Relaxed structures: Pm-3n Nb3Pt(111) on P-3m1 PdTe2(0001)

1 cell of Nb3Pt(111) on 3 of PdTe2(0001), with [1-10] along [1-100]; the film is strained by −3.7% and −3.7% in the plane and +4.9% along its normal. The learned potential PET-MAD placed the film on the substrate, for up to three pairs of terminations. DFT then relaxed up to 6 Å on each side of the interface, with the rest of the substrate held and the rest of the film rigid, and the same atoms of each slab alone.

The interface (24 Nb, 9 Pd, 8 Pt and 18 Te atoms), relaxed in r2SCAN+rVV10:
59
Lattice="0 7.0247 0 -6.0835 -3.5123 0 0 0 40.32" pbc="T T F"
Te -4.058 -2.342 7.072
Te -2.03 1.171 7.072
Te -0.002 4.683 7.072
Pd -4.057 -0.001 8.441
Pd -0.002 -0.001 8.441
Pd -2.03 3.511 8.441
Te -2.031 -1.171 9.784
Te -4.059 2.341 9.784
Te -0.003 2.341 9.784
Te -4.056 -2.342 12.246
Te -2.028 1.171 12.246
Te 0 4.683 12.246
Pd -4.056 0 13.613
Pd 0 0 13.613
Pd -2.028 3.512 13.613
Te -2.028 -1.171 14.981
Te -4.056 2.342 14.981
Te 0 2.342 14.981
Te -2.048 1.036 17.328
Te -3.92 4.745 17.327
Te -0.127 4.771 17.328
Pd -4.046 0.051 18.693
Pd -6.055 3.481 18.699
Pd -2.078 3.506 18.715
Te -6.082 -1.168 19.844
Te -4.062 2.34 20.322
Te -2.026 5.851 21.136
Nb -5.901 -2.942 21.974
Nb -4.637 -0.125 21.976
Nb -1.624 3.062 21.977
Pt -4.051 2.346 23.041
Nb -3.532 -1.974 23.545
Nb -1.966 0.533 23.548
Nb -0.578 4.949 23.546
Pt -6.08 -1.171 24.26
Nb -4.036 0.567 25.111
Nb -5.598 3.215 25.117
Nb -2.523 3.247 25.114
Pt -2.026 -1.17 25.899
Nb -4.593 -2.031 26.64
Nb -6.078 0.547 26.64
Nb -1.49 1.483 26.64
Pt -4.055 2.34 27.454
Nb -3.538 -0.295 28.202
Nb -2.027 4.105 28.199
Nb -0.513 6.725 28.2
Pt -6.083 -1.172 28.98
Nb -5.552 1.434 29.769
Nb -2.525 1.499 29.771
Nb -4.089 4.091 29.768
Pt -2.025 -1.169 30.471
Nb -4.492 -0.348 31.302
Nb -0.082 0.551 31.296
Nb -1.511 3.308 31.297
Pt -4.058 2.339 32.005
Nb -2.17 0.566 32.827
Nb -3.458 4.86 32.822
Nb -0.454 5.114 32.825
Pt -0.006 2.341 33.3

The strained slab of Pm-3n Nb3Pt(111) alone (24 Nb and 8 Pt atoms), relaxed in r2SCAN+rVV10:
32
Lattice="0 7.0247 0 -6.0835 -3.5123 0 0 0 25.6" pbc="T T F"
Nb -5.847 -2.772 7.199
Nb -4.795 -0.166 7.206
Nb -1.499 2.945 7.209
Pt -4.054 2.348 7.908
Nb -3.513 -2.016 8.583
Nb -2.001 0.549 8.582
Nb -0.534 4.978 8.584
Pt -6.07 -1.174 9.548
Nb -4.048 0.597 10.172
Nb -5.56 3.223 10.173
Nb -2.526 3.214 10.169
Pt -2.018 5.859 10.958
Nb -4.532 -2.063 11.736
Nb -6.07 0.605 11.735
Nb -1.531 1.456 11.743
Pt -4.047 2.341 12.53
Nb -3.53 -0.295 13.279
Nb -2.02 4.106 13.276
Nb -0.506 6.726 13.276
Pt -6.075 -1.171 14.057
Nb -5.545 1.435 14.845
Nb -2.518 1.5 14.847
Nb -4.081 4.091 14.845
Pt -2.017 5.856 15.548
Nb -4.485 -0.347 16.378
Nb -0.075 0.551 16.372
Nb -1.504 3.308 16.373
Pt -4.051 2.34 17.081
Nb -2.163 0.567 17.903
Nb -3.45 4.861 17.899
Nb -0.447 5.115 17.902
Pt -6.082 -1.171 18.377

The interface (24 Nb, 9 Pd, 8 Pt and 18 Te atoms), relaxed in r2SCAN+rVV10:
59
Lattice="0 7.0247 0 -6.0835 -3.5123 0 0 0 40.32" pbc="T T F"
Te -4.058 -2.342 7.27
Te -2.03 1.171 7.27
Te -0.002 4.683 7.27
Pd -4.057 -0.001 8.639
Pd -0.002 -0.001 8.639
Pd -2.03 3.511 8.639
Te -2.031 -1.171 9.982
Te -4.059 2.341 9.982
Te -0.003 2.341 9.982
Te -4.056 -2.342 12.444
Te -2.028 1.171 12.444
Te 0 4.683 12.444
Pd -4.056 0 13.811
Pd 0 0 13.811
Pd -2.028 3.512 13.811
Te -2.028 -1.171 15.179
Te -4.056 2.342 15.179
Te 0 2.342 15.179
Te -0.006 4.686 17.431
Te -4.061 -2.325 17.513
Te -2.031 1.169 17.527
Pd -4.077 -0.022 18.879
Pd -6.055 3.523 18.867
Pd -2.049 3.542 18.864
Te -6.053 -1.096 20.418
Te -4.13 2.353 20.395
Te -1.978 5.795 20.413
Pt -6.071 1.178 21.983
Nb -5.613 -3.088 22.348
Nb -3.911 -0.602 22.347
Nb -2.612 3.696 22.342
Pt -2.016 1.179 23.387
Nb -6.021 -0.6 24
Nb -4.562 2.109 24.002
Nb -1.551 5.532 23.993
Pt -4.043 4.688 24.683
Nb -3.567 0.301 25.53
Nb -0.485 0.269 25.533
Nb -1.995 2.958 25.53
Pt -6.071 1.176 26.293
Nb -5.536 -1.472 27.067
Nb -4.041 2.961 27.066
Nb -2.546 5.55 27.066
Pt -2.012 1.176 27.864
Nb -4.544 0.298 28.615
Nb -6.073 2.933 28.619
Nb -1.505 3.807 28.616
Pt -4.04 4.689 29.371
Nb -2.041 -0.574 30.197
Nb -0.478 2.026 30.193
Nb -3.517 2.076 30.194
Pt -6.071 1.173 30.825
Nb -4.099 -0.621 31.749
Nb -5.493 3.779 31.749
Nb -2.529 3.887 31.747
Pt -2.01 1.182 32.456
Nb -4.542 1.825 33.149
Nb -1.313 5.692 33.15
Nb -0.187 3.044 33.153

The strained slab of Pm-3n Nb3Pt(111) alone (24 Nb and 8 Pt atoms), relaxed in r2SCAN+rVV10:
32
Lattice="0 7.0247 0 -6.0835 -3.5123 0 0 0 25.6" pbc="T T F"
Pt -6.066 1.181 7.237
Nb -5.601 -3.05 7.688
Nb -3.879 -0.622 7.697
Nb -2.647 3.694 7.688
Pt -2.008 1.182 8.502
Nb -6.004 -0.626 9.2
Nb -4.541 2.139 9.204
Nb -1.583 5.535 9.197
Pt -4.041 -2.332 9.994
Nb -3.536 0.318 10.739
Nb -0.508 0.292 10.74
Nb -1.997 2.928 10.741
Pt -6.066 1.181 11.493
Nb -5.548 -1.46 12.301
Nb -4.041 2.945 12.303
Nb -2.525 5.563 12.299
Pt -2.009 1.177 13.088
Nb -4.542 0.3 13.839
Nb -6.07 2.935 13.842
Nb -1.503 3.809 13.839
Pt -4.037 4.69 14.595
Nb -2.039 -0.573 15.42
Nb -0.476 2.028 15.417
Nb -3.515 2.078 15.418
Pt -6.068 1.175 16.049
Nb -4.097 -0.619 16.973
Nb -5.491 3.781 16.973
Nb -2.527 3.889 16.971
Pt -2.007 1.184 17.68
Nb -4.54 1.827 18.373
Nb -0.185 3.046 18.377
Nb -1.311 5.693 18.373
